Relaxed surfaces of Ru7ScTi6 (R-3)

Miller indices refer to the conventional cell with roughly a = 11.5 Å, c = 5.3 Å. A slab's termination, or an adsorbate's site, needn't be the most stable one. Unless it was free, the lattice is the bulk crystal's, which may come from another functional.

A (11-20) slab (28 Ru, 4 Sc and 24 Ti atoms), relaxed in r2SCAN:
56
Lattice="5.3495 0 0 -1.7832 13.3138 0 0 0 26.4301" pbc="T T F"
Sc 0.001 0.059 7.412
Ru 0.968 13.219 7.733
Ti -0.086 4.272 8.422
Ti 1.748 10.936 8.353
Ru 2.747 4.237 8.508
Ru -0.912 10.898 8.455
Ru 0.819 1.95 9.143
Ti 3.511 1.897 9.076
Ti -0.023 8.53 9.115
Ru 2.604 8.59 9.237
Ru 0.815 6.178 9.917
Ti 3.504 6.211 9.865
Ti -0.011 12.835 9.922
Ru 2.686 12.836 9.986
Ti 1.807 3.813 10.728
Ru 4.488 3.825 10.731
Ru 0.9 10.473 10.73
Ti 3.567 10.454 10.726
Ru 2.676 1.407 11.543
Ru -0.876 8.053 11.534
Ti 1.804 8.084 11.549
Ti 0.01 1.432 11.552
Ti 0.006 5.722 12.36
Ru 2.672 5.756 12.357
Ru -0.895 12.4 12.398
Ti 1.799 12.368 12.394
Ru 0.896 3.341 13.214
Sc 3.57 3.337 13.223
Sc -0.004 9.977 13.207
Ru 2.671 9.973 13.216
Ti 1.767 0.946 14.037
Ru 4.461 0.913 14.032
Ru 0.894 7.558 14.073
Ti 3.56 7.592 14.07
Ti 1.762 5.23 14.881
Ru 4.442 5.261 14.896
Ru 0.89 11.907 14.887
Ti 3.557 11.882 14.878
Ru 2.666 2.841 15.7
Ti -0.001 2.86 15.704
Ru -0.921 9.489 15.699
Ti 1.759 9.5 15.702
Ru 0.88 0.478 16.444
Ti 3.577 0.479 16.509
Ru 2.751 7.135 16.513
Ti 0.062 7.103 16.565
Ru 0.962 4.724 17.193
Ti 3.589 4.784 17.315
Ru 2.748 11.364 17.287
Ti 0.056 11.417 17.354
Ru 0.82 9.077 17.922
Ru 4.478 2.415 17.975
Ti 3.653 9.042 18.008
Ti 1.819 2.378 18.077
Ru 2.598 0.095 18.697
Sc 3.565 13.255 19.019

A (11-20) slab (14 Ru, 2 Sc and 12 Ti atoms), relaxed in r2SCAN with the first 12 atoms held:
28
Lattice="5.3495 0 0 1.7832 6.6569 0 0 0 25.6034" pbc="T T F"
Ti 1.777 3.804 10.739
Ru 4.466 3.813 10.706
Ru 2.666 1.398 11.541
Ti 5.355 1.421 11.565
Ru 2.666 5.744 12.38
Ti 5.355 5.711 12.388
Ru 0.892 3.328 13.215
Sc 3.566 3.328 13.215
Ti 1.777 0.946 14.042
Ru 4.466 0.913 14.05
Ti 1.777 5.236 14.865
Ru 4.466 5.259 14.889
Sc 5.341 0.082 7.405
Ru 4.525 6.576 7.726
Ti 5.303 4.25 8.331
Ru 2.6 4.263 8.43
Ti 3.501 1.896 9.083
Ru 0.823 1.922 9.157
Ti 3.549 6.177 9.906
Ru 6.241 6.176 9.981
Ru 2.665 2.841 15.677
Ti 5.341 2.867 15.688
Ru 0.972 0.5 16.486
Ti 3.644 0.457 16.555
Ru 6.332 4.704 17.185
Ti 3.594 4.795 17.314
Ru 4.354 2.466 17.902
Ti 1.864 2.355 17.975

A (10-10) slab (28 Ru, 4 Sc and 24 Ti atoms), relaxed in r2SCAN:
56
Lattice="5.3495 0 0 0 11.5301 0 0 0 27.728" pbc="T T F"
Ti 1.824 9.888 7.65
Ru 4.314 9.974 7.688
Ti 3.571 0.807 7.971
Ru 0.891 0.78 8.106
Ru 2.704 3.179 8.529
Ti 5.334 3.235 8.467
Sc 1.81 5.824 8.611
Ru 4.505 5.709 9.008
Ti 3.634 8.22 9.337
Ru 0.94 8.294 9.388
Ru 2.652 10.697 9.856
Ti 5.331 10.71 9.855
Ti 1.792 1.65 10.301
Ru 4.475 1.668 10.312
Ti 3.538 4.148 10.726
Ru 0.896 4.101 10.791
Ti 0.017 6.559 11.19
Ru 2.658 6.589 11.252
Ti 1.766 9.039 11.73
Ru 4.448 9.004 11.726
Sc 3.56 0 12.244
Ru 0.884 11.528 12.242
Ti 0.003 2.49 12.671
Ru 2.668 2.512 12.698
Ti 1.799 4.941 13.125
Ru 4.453 4.933 13.093
Ru 0.9 7.441 13.586
Ti 3.565 7.411 13.597
Ti 0.001 9.884 14.132
Ru 2.666 9.854 14.142
Ti 1.767 0.824 14.603
Ru 4.463 0.832 14.635
Ru 0.899 3.253 15.03
Ti 3.563 3.275 15.057
Sc 0.007 5.765 15.484
Ru 2.682 5.767 15.486
Ti 1.8 8.256 15.998
Ru 4.468 8.291 16.002
Ru 0.908 10.706 16.476
Ti 3.549 10.736 16.538
Ru 2.671 1.664 16.937
Ti 0.029 1.617 17.002
Ti 1.775 4.115 17.427
Ru 4.441 4.097 17.416
Ru 0.914 6.598 17.872
Ti 3.584 6.585 17.873
Ru 2.626 9.001 18.34
Ti 5.282 9.075 18.391
Ru 4.411 0.057 18.72
Sc 1.756 11.471 19.117
Ru 0.863 2.586 19.199
Ti 3.582 2.53 19.261
Ru 2.675 4.985 19.622
Ti 5.345 4.958 19.757
Ru 4.602 7.321 20.04
Ti 1.743 7.408 20.078

A (3-2-12) slab (35 Ru, 5 Sc and 30 Ti atoms), relaxed in r2SCAN:
70
Lattice="7.552 0 0 2.5262 12.4571 0 0 0 23.6885" pbc="T T F"
Sc 6.312 7.132 7.271
Ti 3.784 0.011 7.538
Ti 6.303 1.776 7.52
Ti 1.262 3.55 7.522
Ti 3.79 10.698 7.522
Ru 1.22 0.866 7.599
Ru 3.821 2.698 7.594
Ru 6.334 4.367 7.622
Ti 3.772 5.308 7.55
Ru 1.351 6.184 7.615
Ru 3.721 8.06 7.629
Ti 8.851 8.936 7.558
Ru 6.291 9.9 7.624
Ru 8.817 11.576 7.637
Ti 5.062 3.558 9.65
Ti 7.553 5.366 9.614
Ti 2.535 7.12 9.641
Ru 7.555 8.01 9.631
Ti 5.061 8.893 9.618
Ti 0.004 0.004 9.657
Ru 5.076 0.883 9.681
Sc 2.526 1.781 9.685
Ru 7.537 2.679 9.689
Ru 2.531 4.481 9.677
Ru 5.041 6.226 9.663
Ru 2.556 9.821 9.656
Ti 7.556 10.692 9.659
Ru 5.045 11.544 9.699
Ti 6.316 1.77 11.847
Ru 3.789 2.677 11.844
Ti 1.262 3.585 11.842
Ru 6.33 4.478 11.798
Ti 3.795 5.355 11.816
Ru 1.279 6.197 11.832
Ti 6.301 7.13 11.83
Ru 3.836 8.003 11.835
Sc 8.828 8.906 11.844
Ti 3.784 -0.001 11.872
Ru 1.249 0.877 11.89
Ru 6.269 9.809 11.853
Ti 3.804 10.682 11.859
Ru 8.825 11.615 11.857
Ru 5.047 0.874 14.011
Ti 2.517 1.797 14.039
Ru 7.594 2.676 13.999
Sc 5.053 3.573 14.003
Ru 2.502 4.471 14.008
Ti 7.575 5.351 14.031
Ru 5.059 6.268 13.99
Ti 2.549 7.12 14.029
Ru 7.549 7.991 14.033
Ti 7.569 10.692 14.048
Ru 5.064 11.586 14.026
Ti 5.044 8.919 14.07
Ru 2.55 9.802 14.057
Ti 2.552 12.446 14.075
Ti 3.807 0.047 16.138
Ru 1.244 0.988 16.067
Ru 3.758 2.657 16.094
Ru 6.359 4.489 16.089
Ru 1.287 6.236 16.052
Ru 3.814 7.912 16.065
Ti 8.806 8.876 16.13
Ru 6.384 9.752 16.06
Ru 8.753 11.628 16.073
Ti 6.316 1.804 16.166
Ti 1.276 3.579 16.169
Ti 3.795 5.344 16.15
Ti 6.315 7.113 16.166
Sc 3.792 10.68 16.418

A (14-50) slab (35 Ru, 5 Sc and 30 Ti atoms), relaxed in r2SCAN:
70
Lattice="5.3495 0 0 1.7832 17.6125 0 0 0 23.6857" pbc="T T F"
Sc 5.339 7.552 7.252
Ti 1.793 2.481 7.533
Ti 3.537 4.985 7.543
Ti 1.792 10.117 7.544
Ti 3.567 12.612 7.535
Ti 1.803 17.607 7.545
Ru 4.459 2.488 7.645
Ru 0.911 4.929 7.617
Ru 2.664 7.55 7.62
Ru 4.412 10.17 7.622
Ru 6.213 12.572 7.6
Ti 5.359 15.103 7.552
Ru 2.713 15.151 7.613
Ru 4.483 17.601 7.652
Ru 2.691 3.788 9.639
Ti 5.352 3.771 9.639
Ti 1.752 6.312 9.593
Ti 3.583 8.792 9.598
Ru 0.893 1.227 9.65
Ti 3.586 1.243 9.667
Ru 4.451 6.277 9.656
Ru 6.234 8.824 9.659
Ru 2.668 11.296 9.685
Ti 5.331 11.333 9.655
Sc 1.786 13.845 9.706
Ru 4.461 13.848 9.705
Ti 3.579 16.354 9.677
Ru 6.245 16.386 9.707
Sc 1.783 2.516 11.843
Ru 4.458 2.516 11.843
Ru 0.877 5.077 11.816
Ti 3.562 5.051 11.802
Ru 2.661 7.532 11.768
Ti 5.353 7.544 11.792
Ti 1.776 10.06 11.801
Ru 4.465 10.082 11.79
Ti 3.573 12.584 11.885
Ru 6.234 12.563 11.896
Ru 2.688 15.113 11.917
Ti 5.346 15.101 11.894
Ti 1.788 17.594 11.884
Ru 4.472 17.568 11.869
Ru 0.876 1.244 14.046
Ti 3.564 1.261 14.046
Ru 2.673 3.805 14.036
Ti 5.33 3.789 14.019
Ti 1.771 6.291 14.009
Ru 4.454 6.259 13.978
Sc 3.564 8.8 13.98
Ru 6.238 8.797 13.981
Ru 2.682 11.349 14.001
Ti 5.368 11.312 14.031
Ru 4.465 13.821 14.027
Ru 6.248 16.368 14.03
Ti 1.767 13.853 14.088
Ti 3.597 16.333 14.093
Ru 4.456 2.545 16.041
Ru 0.867 5.044 16.033
Ti 0.029 0.047 16.143
Ru 2.656 0.103 16.069
Ti 3.547 5.038 16.141
Ru 2.637 7.493 16.073
Ti 5.34 7.542 16.134
Ru 4.486 10.073 16.085
Ti 3.558 12.528 16.141
Ru 6.287 12.475 16.064
Ru 2.685 15.095 16.066
Ti 1.774 2.551 16.153
Ti 1.782 10.032 16.151
Sc 5.36 15.093 16.434

A (10-11) slab (42 Ru, 6 Sc and 36 Ti atoms), relaxed in r2SCAN:
84
Lattice="6.8916 0 0 -1.3841 12.635 0 0 0 29.0462" pbc="T T F"
Sc -1.344 12.6 7.465
Ru 3.412 3.683 8.037
Ru -0.716 9.937 8.06
Ti 4.028 1.247 8.229
Ti 0.008 7.566 8.278
Ru 3.436 11.357 8.596
Ru 0.662 4.982 8.683
Ti 4.101 8.725 8.794
Ti 1.384 2.498 8.864
Ru 4.86 6.268 9.221
Ru 0.677 12.569 9.161
Ti 5.498 3.665 9.39
Ti 1.368 9.996 9.417
Ru 6.201 1.101 9.741
Ru 2.046 7.427 9.777
Ti 2.765 4.873 10.111
Ti 5.489 11.119 10.136
Ru 3.402 2.257 10.489
Ru -0.735 8.565 10.509
Ti -0.006 5.992 10.82
Ti 2.763 12.317 10.802
Ru 0.725 3.48 11.171
Ru 3.471 9.786 11.152
Ti 1.387 0.889 11.485
Ti 4.14 7.219 11.473
Ru 4.808 4.696 11.825
Ru 0.676 11.019 11.823
Sc 5.512 2.115 12.145
Sc 1.372 8.428 12.157
Ru 2.074 5.837 12.527
Ru 4.821 12.155 12.516
Ti 2.74 3.327 12.836
Ti 5.492 9.639 12.851
Ru 3.408 0.737 13.194
Ru -0.732 7.056 13.202
Ti -0.009 4.526 13.524
Ti 2.744 10.843 13.524
Ru 0.713 1.958 13.872
Ru 3.466 8.284 13.878
Ti 4.127 5.731 14.18
Ti -0.009 12.046 14.185
Ru 4.818 3.165 14.519
Ru 0.675 9.492 14.527
Ti 5.502 0.612 14.861
Ti 1.366 6.926 14.866
Ru 2.027 4.373 15.168
Ru 4.78 10.699 15.174
Ti 2.749 1.814 15.522
Ti 5.502 8.131 15.522
Ru 6.225 5.602 15.844
Ru 2.085 11.92 15.853
Ti 0.001 3.018 16.195
Ti 2.753 9.331 16.211
Ru 0.672 0.503 16.531
Ru 3.419 6.82 16.519
Sc 4.121 4.229 16.89
Sc -0.019 10.542 16.902
Ru 4.817 1.638 17.223
Ru 0.685 7.961 17.221
Ti 1.353 5.438 17.573
Ti 4.106 11.769 17.562
Ru 2.022 2.871 17.894
Ru 4.768 9.177 17.876
Ti 2.73 0.341 18.245
Ti 5.499 6.665 18.226
Ru 6.228 4.092 18.537
Ru 2.091 10.401 18.557
Ti 0.004 1.538 18.91
Ti 2.728 7.784 18.935
Ru 3.447 5.23 19.27
Ru -0.708 11.556 19.305
Ti 4.125 2.662 19.63
Ti -0.005 8.992 19.657
Ru 0.633 6.389 19.825
Ru 4.815 0.089 19.885
Ti 4.109 10.159 20.182
Ti 1.392 3.932 20.252
Ru 4.831 7.675 20.363
Ru 2.057 1.3 20.45
Ti 5.485 5.091 20.768
Ti 1.465 11.41 20.817
Ru 6.209 2.72 20.986
Ru 2.081 8.975 21.009
Sc 6.837 0.058 21.581

A (02-21) slab (42 Ru, 6 Sc and 36 Ti atoms), relaxed in r2SCAN:
84
Lattice="7.552 0 0 2.4997 14.8958 0 0 0 25.8499" pbc="T T F"
Ru 5.949 1.505 7.647
Ti 6.154 6.383 7.883
Ti 7.536 14.092 7.875
Ru 4.97 4.247 8.199
Ru 6.152 11.614 8.212
Ti 3.72 1.885 8.271
Ti 5.043 9.337 8.341
Ru 3.943 7.021 8.603
Ru 5.214 14.457 8.612
Ti 2.508 4.69 8.792
Ti 3.789 12.111 8.764
Sc 0.091 0.054 9.095
Ru 1.338 2.472 9.132
Sc 1.289 7.532 9.094
Ru 2.645 9.893 9.14
Ru 7.528 5.13 9.541
Ru 8.792 12.586 9.54
Ti 7.575 10.276 9.748
Ti 6.308 2.775 9.789
Ru 5.038 0.431 10.122
Ru 6.291 7.875 10.056
Ti 6.286 12.965 10.325
Ti 5.011 5.506 10.379
Ru 3.779 3.16 10.597
Ru 5.057 10.585 10.6
Ti 2.52 0.848 10.844
Ti 3.763 8.283 10.853
Ru 2.478 5.962 11.074
Ru 3.758 13.398 11.071
Ti 2.506 11.051 11.344
Ti 1.238 3.596 11.36
Ru 7.549 1.271 11.644
Ru 8.799 8.716 11.621
Ti 7.558 6.381 11.849
Ti 8.818 13.832 11.844
Ru 6.328 4.025 12.15
Ru 7.596 11.457 12.124
Ti 5.049 1.692 12.419
Ti 6.318 9.134 12.396
Ru 5.058 6.843 12.665
Ru 6.31 14.285 12.665
Sc 3.76 4.464 12.939
Sc 5.042 11.908 12.911
Ru 2.491 2.088 13.184
Ru 3.744 9.53 13.185
Ti 3.753 14.681 13.431
Ti 2.484 7.238 13.454
Ru 1.206 4.916 13.726
Ru 2.474 12.348 13.7
Ti 7.536 2.541 14.006
Ti 8.796 9.992 14.001
Ru 6.305 0.206 14.206
Ru 7.555 7.657 14.229
Ti 6.296 5.322 14.506
Ti 7.564 12.777 14.49
Ru 5.043 2.975 14.779
Ru 6.324 10.411 14.776
Ti 3.782 0.629 15.006
Ti 5.039 8.09 14.997
Ru 3.745 5.788 15.25
Ru 5.023 13.212 15.253
Ti 2.516 3.408 15.525
Ti 3.791 10.867 15.471
Ru 1.264 1.046 15.728
Ru 2.51 8.498 15.793
Ti 1.227 6.096 16.102
Ti 2.494 13.598 16.061
Ru 7.562 3.787 16.31
Ru 8.826 11.242 16.309
Ru 6.156 6.479 16.71
Ru 7.464 13.901 16.718
Sc 6.211 1.423 16.755
Sc 7.513 8.841 16.756
Ti 5.013 4.262 17.086
Ti 6.294 11.682 17.058
Ru 3.588 1.915 17.238
Ru 4.859 9.352 17.247
Ti 3.759 7.036 17.509
Ru 2.65 4.759 17.638
Ti 5.082 14.488 17.579
Ru 3.832 12.126 17.651
Ti 1.265 2.281 17.975
Ti 2.648 9.989 17.967
Ru 2.853 14.868 18.203

A (07-72) slab (63 Ru, 9 Sc and 54 Ti atoms), relaxed in r2SCAN:
126
Lattice="11.5301 0 0 0 14.1462 0 0 0 25.044" pbc="T T F"
Sc 5.722 4.712 7.381
Ti 7.326 0.68 7.648
Ti 0.729 2.774 7.62
Ti 10.651 6.742 7.626
Ti 4.026 8.703 7.643
Ru 6.772 9.867 7.637
Ti 8.98 10.76 7.607
Ti 2.468 12.722 7.634
Ru 9.858 1.903 7.695
Ru 8.326 5.799 7.713
Ru 1.715 7.764 7.738
Ru 0.112 11.652 7.712
Ru 5.003 13.846 7.737
Ru 3.227 3.7 7.753
Sc 11.452 14.131 8.547
Ru 2.439 0.983 8.736
Ti 4.875 2.03 8.721
Ti 9.815 4.07 8.72
Ru 0.73 5.061 8.701
Ti 3.25 6.035 8.728
Ru 5.661 7.067 8.74
Ti 8.193 8.088 8.691
Ti 1.602 10.076 8.724
Ru 4.013 11.104 8.736
Ti 6.549 12.122 8.706
Ru 7.333 2.996 8.77
Ru 10.624 9.054 8.754
Ru 8.924 13.107 8.769
Ru 6.618 0.379 10.001
Ti 9.086 1.389 9.989
Ru 0.017 2.355 10.005
Ti 2.486 3.377 9.999
Ru 4.952 4.4 10.03
Ti 7.403 5.42 9.963
Ru 9.875 6.462 10.02
Ti 0.85 7.436 10.013
Ru 3.281 8.425 10.047
Sc 5.784 9.453 10.005
Ru 8.292 10.473 10.028
Ti 10.737 11.479 9.987
Ru 1.674 12.478 10.026
Ti 4.139 13.499 9.996
Ti 1.641 0.687 11.223
Ru 4.093 1.728 11.237
Ti 6.597 2.731 11.235
Ti 4.949 6.747 11.248
Ti 9.883 8.783 11.237
Ru 0.845 9.801 11.229
Ru 9.024 3.721 11.27
Sc 0.005 4.732 11.264
Ru 2.52 5.755 11.263
Ru 7.446 7.748 11.283
Ti 3.296 10.807 11.263
Ru 5.777 11.812 11.268
Ti 8.26 12.82 11.25
Ru 10.713 13.827 11.271
Sc 5.765 0.021 12.522
Ru 8.281 1.046 12.52
Ti 10.71 2.023 12.524
Ru 1.667 3.021 12.543
Ti 4.119 4.058 12.498
Ru 6.596 5.084 12.484
Ti 9.043 6.091 12.504
Ru 0 7.094 12.522
Ti 2.487 8.098 12.54
Ti 7.411 10.13 12.546
Ru 9.863 11.168 12.501
Ti 0.82 12.165 12.52
Ru 3.249 13.143 12.524
Ru 4.935 9.105 12.56
Ru 0.817 0.361 13.773
Ti 3.27 1.369 13.794
Ru 5.753 2.377 13.776
Ti 8.234 3.382 13.781
Ru 10.685 4.387 13.815
Ti 1.647 5.406 13.807
Ru 4.084 6.441 13.761
Ti 6.581 7.442 13.796
Ru 9.01 8.433 13.78
Sc 11.525 9.457 13.78
Ru 2.506 10.468 13.774
Ti 4.933 11.458 13.809
Ru 7.437 12.461 13.807
Ti 9.889 13.502 13.821
Ti 7.391 0.69 15.048
Ru 9.856 1.71 15.018
Ru 3.238 3.716 15.015
Sc 5.746 4.736 15.039
Ru 8.25 5.764 14.997
Ti 10.68 6.752 15.031
Ru 1.655 7.727 15.024
Ru 6.578 9.788 15.014
Ti 9.044 10.811 15.045
Ru 11.513 11.834 15.039
Ru 4.912 13.809 15.043
Ti 0.793 2.71 15.057
Ti 4.127 8.769 15.081
Ti 2.444 12.8 15.055
Ru 2.606 1.082 16.275
Ti 4.981 2.066 16.338
Ru 7.517 3.084 16.308
Ti 9.928 4.113 16.32
Ru 0.906 5.135 16.29
Ru 5.869 7.122 16.304
Ti 8.28 8.153 16.316
Ru 10.8 9.127 16.343
Ti 1.716 10.118 16.324
Ru 4.197 11.193 16.274
Ti 6.655 12.159 16.323
Ru 9.091 13.205 16.307
Ti 3.337 6.101 16.353
Sc 0.078 0.057 16.497
Ru 6.528 0.342 17.307
Ru 11.418 2.537 17.332
Ru 9.815 6.425 17.306
Ru 3.204 8.39 17.331
Ru 8.303 10.489 17.291
Ru 1.672 12.286 17.349
Ti 9.062 1.466 17.41
Ti 2.55 3.428 17.437
Ru 4.758 4.321 17.407
Ti 7.504 5.485 17.401
Ti 0.88 7.447 17.418
Ti 10.801 11.415 17.424
Ti 4.204 13.509 17.396
Sc 5.808 9.477 17.663

A (3-1-21) slab (28 Ru, 4 Sc and 24 Ti atoms), relaxed in r2SCAN with the first 21 atoms held:
56
Lattice="6.8916 0 0 -1.3696 9.6599 0 0 0 26.9797" pbc="T T F"
Ru 3.446 3.441 11.193
Ti 1.374 5.115 11.409
Ru -0.656 6.81 11.613
Ti 4.142 8.477 11.853
Ru 3.455 0.467 12.109
Ti 1.374 2.166 12.301
Ru 6.238 3.816 12.513
Sc 4.138 5.514 12.735
Ru 2.038 7.211 12.957
Ti 0.01 8.862 13.17
Ru 6.191 0.9 13.362
Ti 4.134 2.55 13.618
Ru 2.04 4.218 13.858
Ti 0.01 5.912 14.062
Ru 4.83 7.587 14.277
Ti 2.758 9.261 14.492
Ru 2.098 1.296 14.697
Ti 0.004 2.963 14.937
Ru 4.839 4.613 15.193
Ti 2.759 6.312 15.385
Ru 0.73 7.962 15.597
Ti 0.003 3.942 7.669
Ru 4.757 5.623 7.941
Ti 2.831 7.232 8.006
Ru 0.596 8.787 8.331
Ti -0.086 0.855 8.413
Ru 5.064 2.689 8.596
Ti 2.846 4.364 8.806
Ru 0.762 5.905 8.991
Ti 5.556 7.629 9.189
Sc 2.801 1.36 9.452
Ru 3.545 9.274 9.452
Ru 0.701 3.057 9.879
Ti 5.514 4.717 10.125
Ru 3.412 6.421 10.311
Ti 1.355 8.095 10.525
Ru 0.672 0.108 10.781
Ti 5.505 1.769 10.98
Sc 0.004 0.008 15.82
Ru 4.798 1.682 16
Ti 2.752 3.345 16.295
Ru 0.704 5.029 16.445
Ti 5.535 6.7 16.704
Ru 3.421 8.365 16.888
Ti 2.728 0.416 17.186
Ru 0.632 2.124 17.35
Ti 5.477 3.787 17.597
Ru 3.413 5.493 17.764
Ti 1.32 7.119 18.045
Ru -0.822 8.762 18.233
Ti 5.526 0.808 18.435
Ru 3.515 2.456 18.457
Ru -0.696 5.834 18.871
Sc 1.379 4.132 19.001
Ti 4.055 7.548 19.173
Ru 2.181 9.132 19.296

A (01-12) slab (28 Ru, 4 Sc and 24 Ti atoms), relaxed in r2SCAN:
56
Lattice="6.8916 0 0 0 11.5301 0 0 0 25.5945" pbc="T T F"
Ti 1.395 6.515 7.689
Ru 6.24 5.08 8.094
Ru 0.671 8.766 8.342
Ti 4.113 3.337 8.354
Ti 5.47 7.384 8.59
Sc 6.838 0.013 8.781
Ru 2.182 1.797 8.755
Ru 3.372 5.75 8.98
Ti 1.332 4.062 9.302
Ru 4.785 9.81 9.419
Ru 6.115 2.485 9.676
Ti 2.743 8.282 9.655
Ti 4.097 0.799 9.995
Ru 0.654 6.583 10.115
Ti 5.534 4.975 10.437
Ru 2.074 10.685 10.374
Ti 6.877 9.048 10.725
Ru 3.484 3.285 10.803
Ti 1.385 1.643 11.093
Ru 4.855 7.414 11.161
Ru 6.219 0.014 11.434
Sc 2.746 5.767 11.552
Ti 4.142 9.872 11.83
Ru 0.661 4.089 11.896
Ti 5.522 2.478 12.203
Ru 2.063 8.272 12.261
Ru 3.408 0.832 12.545
Ti 6.881 6.607 12.692
Ti 1.38 10.689 12.903
Ru 4.853 4.933 13.049
Ru 6.199 9.023 13.333
Ti 2.739 3.288 13.391
Ru 0.709 1.676 13.699
Ti 4.119 7.423 13.764
Sc 5.516 11.529 14.042
Ru 2.043 5.751 14.161
Ru 3.406 9.881 14.433
Ti 6.876 4.122 14.502
Ru 4.777 2.48 14.792
Ti 1.384 8.248 14.87
Ti 2.728 0.79 15.158
Ru 6.187 6.61 15.22
Ru 0.716 10.713 15.479
Ti 4.165 4.967 15.599
Ru 2.146 3.28 15.919
Ti 5.519 9.013 15.94
Ru 3.476 7.485 16.175
Ti 0.037 1.703 16.292
Ru 4.889 0.015 16.614
Ru 6.08 3.968 16.839
Sc 1.423 5.752 16.814
Ti 2.792 9.911 17.004
Ti 4.148 2.428 17.241
Ru 0.698 8.529 17.253
Ru 2.022 0.685 17.5
Ti 6.867 10.78 17.905

A (21-31) slab (28 Ru, 4 Sc and 24 Ti atoms), relaxed in r2SCAN with the first 21 atoms held:
56
Lattice="6.8916 0 0 1.3696 9.6599 0 0 0 27.2156" pbc="T T F"
Ti 6.888 0.007 12.084
Ti 4.128 1.379 12.074
Ti 1.38 2.761 12.076
Sc 5.507 4.146 12.076
Ti 2.743 5.532 12.076
Ti 6.887 6.913 12.078
Ti 4.127 8.285 12.068
Ru 2.053 0.727 13.591
Ru 6.208 2.052 13.645
Ru 3.41 3.444 13.64
Ru 0.716 4.847 13.638
Ru 4.815 6.219 13.618
Ru 2.023 7.591 13.598
Ru 6.221 8.995 13.596
Ti 6.881 0.018 15.16
Ti 4.133 1.4 15.162
Ti 1.374 2.771 15.152
Ti 5.504 4.154 15.168
Ti 2.744 5.525 15.158
Ti 6.887 6.907 15.159
Sc 4.123 8.292 15.16
Ru 7.537 4.786 7.736
Ru 4.915 6.194 7.736
Ru 2.197 7.43 7.718
Ru 3.408 3.37 7.753
Sc 1.395 9.633 8.845
Ti 5.514 4.116 8.937
Ti 1.372 2.848 9.011
Ti 2.771 5.514 8.993
Ti 6.902 6.884 8.973
Ti 4.151 8.202 8.996
Ti 4.031 1.478 9.069
Ru 2.085 0.699 10.527
Ru 6.186 2.043 10.505
Ru 6.182 8.979 10.525
Ru 3.395 3.427 10.585
Ru 0.722 4.856 10.577
Ru 4.812 6.25 10.569
Ru 2.075 7.609 10.588
Ru 6.176 2.082 16.738
Ru 3.452 3.469 16.738
Ru 7.555 4.835 16.726
Ru 4.818 6.196 16.687
Ru 2.02 7.58 16.676
Ru 6.237 8.982 16.682
Ru 2.068 0.736 16.754
Ti 4.225 1.282 18.199
Ti 5.404 4.265 18.196
Ti 2.771 5.636 18.228
Ti 8.234 9.564 18.228
Sc 1.369 2.775 18.302
Ti 6.876 6.871 18.302
Ti 4.129 8.327 18.31
Ru 4.797 6.179 19.503
Ru 2.058 7.607 19.514
Ru 6.193 9.029 19.495

A (12-32) slab (35 Ru, 5 Sc and 30 Ti atoms), relaxed in r2SCAN with the first 26 atoms held:
70
Lattice="7.552 0 0 -2.5262 12.4571 0 0 0 25.4942" pbc="T T F"
Ti 2.526 1.271 10.878
Ru 5.053 7.531 10.891
Ti 1.25 4.065 11.198
Ru 3.749 10.262 11.185
Ru 4.998 0.641 11.492
Ti -0.005 6.863 11.497
Ru 3.778 3.401 11.843
Ti -1.262 9.653 11.815
Sc 0 0 12.129
Ru 2.513 6.229 12.129
Ti 6.288 2.804 12.444
Ru 1.248 9.056 12.415
Ti 5.031 5.594 12.761
Ru 0.028 11.816 12.766
Ru 1.277 2.195 13.074
Ti 3.776 8.392 13.061
Ru -0.027 4.926 13.367
Ti 2.5 11.186 13.38
Ti 3.771 1.527 13.68
Ru -1.304 7.762 13.674
Ti 2.514 4.317 13.997
Ru 5.028 10.522 14.025
Ru 6.289 0.892 14.311
Sc 1.25 7.121 14.311
Ru 5.024 3.72 14.598
Ti -0.014 9.925 14.626
Ru 6.343 1.638 7.735
Ti 1.391 7.84 7.698
Sc 0.071 10.755 7.667
Ru 5.272 4.51 7.936
Ti 1.219 1.094 8.201
Ru 3.8 7.343 8.238
Ti -0.043 3.86 8.405
Ru 2.442 9.972 8.498
Ti -1.3 6.59 8.717
Ru 3.684 0.367 8.768
Ti 4.959 9.366 9.029
Ru 2.369 3.068 9.078
Ti 3.742 12.209 9.247
Ru 1.135 6.034 9.347
Ti 5.013 2.523 9.592
Ru -0.029 8.764 9.609
Sc 3.707 5.308 9.87
Ru -1.301 11.545 9.895
Ru -0.032 1.95 10.288
Ti 2.519 8.15 10.323
Ti 1.24 10.948 10.529
Ru 6.308 4.704 10.61
Ti 1.241 0.255 14.908
Ru 3.818 6.494 14.911
Ti -0.027 3.065 15.205
Ru 2.539 9.317 15.208
Ti 6.345 5.885 15.581
Ru 1.252 12.06 15.564
Ru 2.516 2.437 15.878
Ti 5.062 8.653 15.913
Ru 1.369 5.185 16.2
Ti 3.79 11.41 16.21
Ru 0.11 8.125 16.481
Sc 5.073 1.793 16.672
Ti 3.844 4.651 16.746
Ru -1.161 10.872 16.763
Ru 0.178 1.2 17.036
Ti 2.568 7.367 17.098
Ru 6.407 4.054 17.216
Ti 1.27 10.132 17.337
Ru 4.984 6.657 17.497
Ti 2.322 0.414 17.615
Ti 1.192 3.368 17.837
Ru 3.711 9.539 17.763
